Relaxed structures: Pm-3m KTaO3(110) on Pnma LaRhO3(001)

2 cells of KTaO3(110) on 1 of LaRhO3(001), with [1-10] along [100]; the film is strained by +1.6% and −1.0% in the plane and −0.3% along its normal. The learned potential PET-MAD placed the film on the substrate, for up to three pairs of terminations. DFT then relaxed up to 6 Å on each side of the interface, with the rest of the substrate held and the rest of the film rigid, and the same atoms of each slab alone.

The interface (14 K, 16 La, 90 O, 16 Rh and 14 Ta atoms), relaxed in r2SCAN+rVV10:
150
Lattice="5.7208 0 0 0 7.8813 0 0 0 56" pbc="T T F"
O 0.982 4.111 7.423
O 0.984 7.739 7.42
O 2.727 1.978 7.937
La 0.284 1.984 8.239
La 5.539 5.925 8.222
Rh 2.677 0.033 8.438
Rh 2.677 3.927 8.441
O 3.069 5.92 8.638
O 4.553 0.377 9.391
O 4.543 3.576 9.395
O 1.717 3.548 10.128
O 1.75 0.349 10.153
O 0.168 5.913 10.517
La 3.262 1.971 10.99
Rh 5.713 0.002 11.068
Rh 5.709 3.942 11.069
La 2.562 5.909 11.115
O 5.594 1.973 11.633
O 3.999 4.339 12.162
O 4.007 7.477 12.165
O 1.146 4.331 12.761
O 1.146 7.491 12.761
O 2.73 1.97 13.301
Rh 2.86 0 13.838
Rh 2.86 3.941 13.838
La 5.374 5.911 13.756
La 0.347 1.97 13.921
O 2.991 5.911 14.375
O 4.575 0.39 14.916
O 4.575 3.55 14.916
O 1.715 0.39 15.518
O 1.715 3.55 15.518
O 0.131 5.911 16.058
La 3.208 1.97 16.512
Rh 0 0 16.595
Rh 0 3.941 16.595
La 2.513 5.911 16.678
O 5.59 1.97 17.132
O 4.006 4.331 17.673
O 4.006 7.491 17.673
O 1.146 4.331 18.274
O 1.146 7.491 18.274
O 2.73 1.97 18.815
La 5.374 5.911 19.269
Rh 2.86 0 19.352
La 0.347 1.97 19.435
Rh 2.86 3.941 19.352
O 2.991 5.911 19.889
O 4.575 0.39 20.43
O 4.575 3.55 20.43
O 1.715 0.39 21.031
O 1.715 3.55 21.031
O 0.131 5.911 21.572
La 3.208 1.97 22.026
Rh 0 0 22.109
Rh 0 3.941 22.109
La 2.513 5.911 22.192
O 5.59 1.97 22.646
O 4.006 4.331 23.186
O 4.006 7.491 23.186
O 1.133 4.323 23.787
O 1.134 7.499 23.786
O 2.695 1.972 24.336
Rh 2.846 3.946 24.848
La 5.393 5.912 24.799
Rh 2.846 7.878 24.848
La 0.295 1.972 24.983
O 2.99 5.912 25.375
O 4.544 0.327 25.963
O 4.543 3.616 25.965
O 1.712 0.378 26.511
O 1.711 3.566 26.511
O 0.266 5.913 27.132
Rh 0.033 0.003 27.616
La 3.152 1.972 27.583
Rh 0.032 3.941 27.616
La 2.646 5.913 27.661
O 5.455 1.972 27.905
O 4.083 4.148 28.856
O 4.084 7.679 28.856
O 1.425 4.078 29.096
O 1.425 7.749 29.096
O 2.913 1.972 30.224
K 0.027 1.974 30.401
Ta 2.835 3.959 30.422
K 5.66 5.914 30.352
Ta 2.835 7.868 30.422
O 2.853 5.913 30.528
O 4.324 0.044 31.778
O 4.324 3.9 31.779
O 1.459 0.066 31.853
O 1.458 3.879 31.853
Ta 5.714 0.011 33.214
K 2.865 1.973 33.229
Ta 5.714 3.941 33.214
O 0.003 5.913 33.176
K 2.855 5.914 33.234
O 5.709 1.972 33.254
O 1.42 3.951 34.629
O 4.279 3.954 34.609
O 1.42 7.875 34.629
O 4.28 7.872 34.609
Ta 2.851 0.002 36.021
O 2.851 1.972 36.021
K 5.711 1.972 36.021
Ta 2.851 3.943 36.021
O 2.851 5.913 36.021
K 5.711 5.913 36.021
O 1.421 0.002 37.424
O 4.281 0.002 37.424
O 1.421 3.943 37.424
O 4.281 3.943 37.424
Ta 5.711 0.002 38.827
K 2.851 1.972 38.827
O 5.711 1.972 38.827
Ta 5.711 3.943 38.827
K 2.851 5.913 38.827
O 5.711 5.913 38.827
O 1.421 0.002 40.23
O 4.281 0.002 40.23
O 1.421 3.943 40.23
O 4.281 3.943 40.23
Ta 2.851 0.002 41.634
O 2.851 1.972 41.634
K 5.711 1.972 41.634
Ta 2.851 3.943 41.634
O 2.851 5.913 41.634
K 5.711 5.913 41.634
O 1.421 0.002 43.037
O 4.281 0.002 43.037
O 1.421 3.943 43.037
O 4.281 3.943 43.037
Ta 5.652 0.005 44.447
O 0.017 1.974 44.412
K 2.842 1.972 44.399
Ta 5.652 3.945 44.447
O 0.017 5.914 44.412
K 2.842 5.912 44.399
O 1.526 0.002 45.754
O 1.526 3.943 45.754
O 4.521 0.003 45.987
O 4.521 3.943 45.987
Ta 2.737 0.004 47.139
Ta 2.737 3.944 47.139
O 3.103 1.974 47.235
O 3.103 5.915 47.235
K 0.043 1.974 47.761
K 0.043 5.915 47.761
O 1.656 0.002 48.563
O 1.656 3.943 48.563

The strained slab of Pm-3m KTaO3(110) alone (14 K, 42 O and 14 Ta atoms), relaxed in r2SCAN+rVV10:
70
Lattice="5.7208 0 0 0 7.8813 0 0 0 33.6" pbc="T T F"
O 1.704 0.002 7.075
O 1.704 3.943 7.075
K 0.1 1.973 7.881
K 0.1 5.913 7.881
O 3.155 1.973 8.401
O 3.155 5.913 8.401
Ta 2.779 0.003 8.5
Ta 2.779 3.943 8.5
O 4.58 0.002 9.624
O 4.58 3.943 9.624
O 1.574 0.002 9.892
O 1.574 3.943 9.892
Ta 5.683 0.002 11.182
O 0.05 1.972 11.22
K 2.873 1.972 11.232
Ta 5.683 3.943 11.182
O 0.05 5.913 11.22
K 2.873 5.913 11.232
O 4.286 0.002 12.549
O 4.286 3.943 12.549
O 1.461 0.002 12.605
O 1.461 3.943 12.605
Ta 2.844 0.002 13.994
O 2.844 1.972 13.994
K 5.704 1.972 13.994
Ta 2.844 3.942 13.994
O 2.844 5.913 13.994
K 5.704 5.913 13.994
O 1.414 0.002 15.398
O 4.274 0.002 15.398
O 1.414 3.942 15.398
O 4.274 3.942 15.398
Ta 5.704 0.002 16.801
K 2.844 1.972 16.801
O 5.704 1.972 16.801
Ta 5.704 3.942 16.801
K 2.844 5.913 16.801
O 5.704 5.913 16.801
O 1.414 0.002 18.204
O 4.274 0.002 18.204
O 1.414 3.942 18.204
O 4.274 3.942 18.204
Ta 2.844 0.002 19.607
O 2.844 1.972 19.607
K 5.704 1.972 19.607
Ta 2.844 3.942 19.607
O 2.844 5.913 19.607
K 5.704 5.913 19.607
O 1.414 0.002 21.01
O 4.274 0.002 21.01
O 1.414 3.942 21.01
O 4.274 3.942 21.01
Ta 5.645 0.004 22.42
O 0.01 1.973 22.385
K 2.835 1.971 22.372
Ta 5.645 3.945 22.42
O 0.01 5.914 22.385
K 2.835 5.912 22.372
O 1.519 0.002 23.727
O 1.519 3.942 23.727
O 4.514 0.003 23.961
O 4.514 3.943 23.961
Ta 2.73 0.003 25.112
Ta 2.73 3.944 25.112
O 3.096 1.974 25.209
O 3.096 5.915 25.209
K 0.036 1.974 25.734
K 0.036 5.914 25.734
O 1.649 0.002 26.536
O 1.649 3.943 26.536
